Relaxed structures from a DFT study of the aqueous cleavage of the Si-N bond of Si(OH)2F-NHSiH3 (a cluster model of silicon nitride) by F⁻; 3 further explicit waters

They can include metastable forms and fragments. Learned potentials proposed many of the starting structures.

The reactants' complex (2 F, 12 H, 1 N, 5 O and 2 Si atoms, charge -1, singlet), relaxed in B3LYP-D4 in a continuum of water:
22
pbc="F F F"
O -0.227 0.197 -1.917
Si 0.079 1.482 -0.97
O -1.099 1.96 0.025
F 0.223 2.707 -2.019
N 1.563 1.214 -0.153
Si 2.941 0.326 -0.753
F -1.924 0.43 1.828
O -0.709 -2.029 -0.537
O 0.348 -0.895 1.818
O -3.215 -1.276 0.351
H -0.405 -0.677 -1.456
H -1.437 1.35 0.768
H 1.787 1.896 0.576
H 2.613 -1.117 -0.855
H 4.049 0.519 0.211
H 3.374 0.79 -2.097
H -0.233 -1.796 0.294
H -1.656 -1.891 -0.291
H 0.902 -0.24 1.355
H -0.52 -0.423 1.927
H -2.783 -0.622 0.97
H -3.673 -1.908 0.924

The products' complex (2 F, 12 H, 1 N, 5 O and 2 Si atoms, charge -1, singlet), relaxed in B3LYP-D4 in a continuum of water:
22
pbc="F F F"
O -2.147 1.251 -2.301
Si -1.016 0.265 -1.547
O -0.864 0.288 0.119
F -2.21 -0.996 -1.398
N 0.987 2.084 1.217
Si 2.448 1.182 1.511
F 0.151 1.516 -1.745
O 0.034 -1.945 1.416
O -0.077 -0.81 -2.433
O -1.571 -3.457 -0.33
H -3.016 0.832 -2.382
H -0.228 0.962 0.481
H 1.019 2.747 0.439
H 3.644 2.02 1.802
H 2.736 0.372 0.303
H 2.201 0.301 2.676
H -0.308 -1.126 0.975
H -0.283 -1.887 2.329
H -0.981 -3.088 0.364
H 0.761 -0.422 -2.721
H 0.581 2.557 2.027
H -1.862 -2.65 -0.801

An intermediate (2 F, 12 H, 1 N, 5 O and 2 Si atoms, charge -1, singlet), relaxed in B3LYP-D4 in a continuum of water:
22
pbc="F F F"
O 0.317 0.379 -1.558
Si 0.671 0.075 0.068
O -0.379 0.771 1.196
F -0.363 -1.3 -0.009
N 2.016 -0.901 0.548
Si 3.626 -0.382 0.88
F 1.696 1.488 0.124
O -2.983 -1.729 0.788
O -3.032 1.075 0.365
O -2.308 0.641 -2.309
H 0.786 1.151 -1.908
H -0.066 1.631 1.512
H 1.837 -1.898 0.645
H 3.725 0.574 2.014
H 4.407 -1.594 1.249
H 4.304 0.247 -0.285
H -2.038 -1.72 0.539
H -3.218 -0.78 0.704
H -2.895 0.974 -0.604
H -2.115 1.029 0.721
H -1.357 0.494 -2.08
H -2.631 -0.224 -2.601

An intermediate (2 F, 12 H, 1 N, 5 O and 2 Si atoms, charge -1, singlet), relaxed in B3LYP-D4 in a continuum of water:
22
pbc="F F F"
O 1.529 -1.213 0.607
Si 1.183 0.174 1.394
O -0.009 0.319 2.558
F 2.389 -0.079 2.563
N -0.252 0.67 0.117
Si -1.256 2.104 0.502
F 1.952 1.541 0.886
O -1.882 -1.764 -0.437
O 0.426 -1.926 -1.593
O 0.917 0.408 -2.607
H 1.082 -1.498 -0.276
H 0.307 0.197 3.465
H -1.007 -1.953 -0.92
H -1.716 2.689 -0.78
H -2.418 1.653 1.293
H -0.452 3.096 1.241
H 0.25 0.599 -3.282
H -1.874 -2.341 0.34
H 0.801 -2.742 -1.952
H 0.172 0.766 -0.824
H -0.886 -0.148 0.026
H 0.743 -0.552 -2.322

An intermediate (2 F, 12 H, 1 N, 5 O and 2 Si atoms, charge -1, singlet), relaxed in B3LYP-D4 in a continuum of water:
22
pbc="F F F"
O -0.644 -2.097 0.933
Si -1.269 -0.82 0.049
O -0.403 0.11 -0.919
F -1.945 -1.856 -1.123
N -0.661 0.292 1.711
Si 1.03 0.054 2.246
F -2.774 -0.309 0.49
O -1.232 0.637 -3.371
O 1.882 -0.88 -1.863
O 0.769 2.365 -0.276
H -0.754 -2.955 0.498
H 0.327 1.498 -0.533
H -1.305 0.079 2.48
H 1.019 -1.021 3.26
H 1.525 1.309 2.859
H 1.879 -0.312 1.098
H -0.928 0.429 -2.436
H -0.86 1.51 -3.562
H 1.022 -0.527 -1.494
H -0.835 1.273 1.469
H 2.445 -0.998 -1.084
H 1.712 2.219 -0.435

A reactant or product on its own (1 F, 6 H, 1 N, 2 O and 2 Si atoms, singlet), relaxed in B3LYP-D4 in a continuum of water:
12
pbc="F F F"
O 1.959 0.74 -1.423
Si 1.057 0.473 -0.09
O 0.198 1.749 0.45
F 2.207 0.16 1.001
N -0.049 -0.793 -0.254
Si -1.603 -1.01 0.503
H 1.513 0.942 -2.26
H 0.645 2.54 0.787
H 0.229 -1.545 -0.888
H -1.541 -0.565 1.915
H -2.675 -0.238 -0.178
H -1.939 -2.452 0.436
